Relaxed structures: TiNBr on WSSe

In the stack, the two sheets are strained by up to about 3% to share a cell.

The stack (Br22N22S16Se16Ti22W16), relaxed in r2SCAN+rVV10:
114
Lattice="8.5476 0 0 -2.7197 16.9626 0 0 0 26.2542" pbc="T T F"
S 4.872 0.704 6.998
S 7.907 1.765 6.998
S 2.395 2.825 6.997
S 5.431 3.886 7
S -0.082 4.947 6.999
S 2.954 6.006 6.998
S 5.989 7.066 7
S 0.477 8.126 6.999
S 3.512 9.186 7
S 6.547 10.247 7.001
S 1.035 11.306 7
S 4.071 12.366 7.001
S -1.441 13.427 7
S 1.594 14.487 6.999
S 4.629 15.547 7.001
S -0.883 16.607 6.998
W 0.002 0.003 8.529
W 3.037 1.064 8.527
W 6.071 2.125 8.526
W 0.56 3.185 8.526
W 3.596 4.243 8.529
W 6.632 5.303 8.53
W 1.12 6.364 8.529
W 4.154 7.425 8.529
W -1.358 8.485 8.53
W 1.677 9.545 8.532
W 4.712 10.604 8.533
W -0.8 11.665 8.532
W 2.235 12.726 8.531
W 5.271 13.787 8.53
W -0.241 14.847 8.53
W 2.794 15.905 8.53
Se 4.873 0.708 10.226
Se 7.905 1.767 10.223
Se 2.392 2.824 10.229
Se 5.43 3.885 10.235
Se -0.079 4.946 10.234
Se 2.957 6.004 10.23
Se 5.991 7.063 10.229
Se 0.476 8.124 10.234
Se 3.511 9.185 10.238
Se 6.548 10.247 10.238
Se 1.037 11.308 10.237
Se 4.071 12.369 10.232
Se -1.444 13.43 10.232
Se 1.592 14.488 10.236
Se 4.629 15.549 10.236
Se -0.881 16.611 10.233
Br 4.582 0.167 13.775
Br 8.224 1.711 13.777
Br 3.315 3.257 13.772
Br 6.949 4.798 13.769
Br 2.036 6.34 13.772
Br 5.677 7.885 13.773
Br 0.77 9.425 13.769
Br 4.408 10.962 13.769
Br -0.501 12.505 13.769
Br 3.137 14.048 13.768
Br -1.776 15.587 13.77
Ti 0.31 0.17 15.767
Ti 3.948 1.712 15.766
Ti 7.586 3.254 15.766
Ti 2.676 4.796 15.765
Ti 6.315 6.338 15.765
Ti 1.405 7.88 15.765
Ti 5.043 9.422 15.765
Ti 0.135 10.964 15.764
Ti 3.771 12.507 15.764
Ti -1.139 14.048 15.764
Ti 2.5 15.59 15.765
N 2.129 0.941 16.16
N 5.767 2.483 16.16
N 0.857 4.025 16.159
N 4.496 5.567 16.16
N -0.414 7.109 16.16
N 3.224 8.651 16.16
N 6.862 10.193 16.161
N 1.952 11.736 16.16
N 5.59 13.278 16.16
N 0.681 14.819 16.16
N 4.319 16.361 16.16
N 4.584 0.17 16.867
N 8.222 1.712 16.867
N 3.312 3.254 16.867
N 6.95 4.796 16.867
N 2.041 6.338 16.867
N 5.678 7.879 16.867
N 0.769 9.422 16.867
N 4.407 10.965 16.866
N -0.503 12.507 16.866
N 3.136 14.048 16.866
N -1.774 15.59 16.867
Ti 6.402 0.941 17.267
Ti 1.494 2.483 17.266
Ti 5.131 4.026 17.266
Ti 0.222 5.567 17.266
Ti 3.86 7.109 17.266
Ti -1.05 8.651 17.267
Ti 2.588 10.193 17.266
Ti 6.226 11.735 17.266
Ti 1.316 13.277 17.266
Ti 4.955 14.818 17.266
Ti 0.044 16.361 17.266
Br 2.129 0.941 19.254
Br 5.766 2.482 19.254
Br 0.858 4.026 19.253
Br 4.496 5.567 19.254
Br -0.414 7.109 19.254
Br 3.225 8.652 19.254
Br 6.862 10.193 19.254
Br 1.952 11.735 19.254
Br 5.591 13.278 19.254
Br 0.681 14.819 19.254
Br 4.319 16.362 19.254
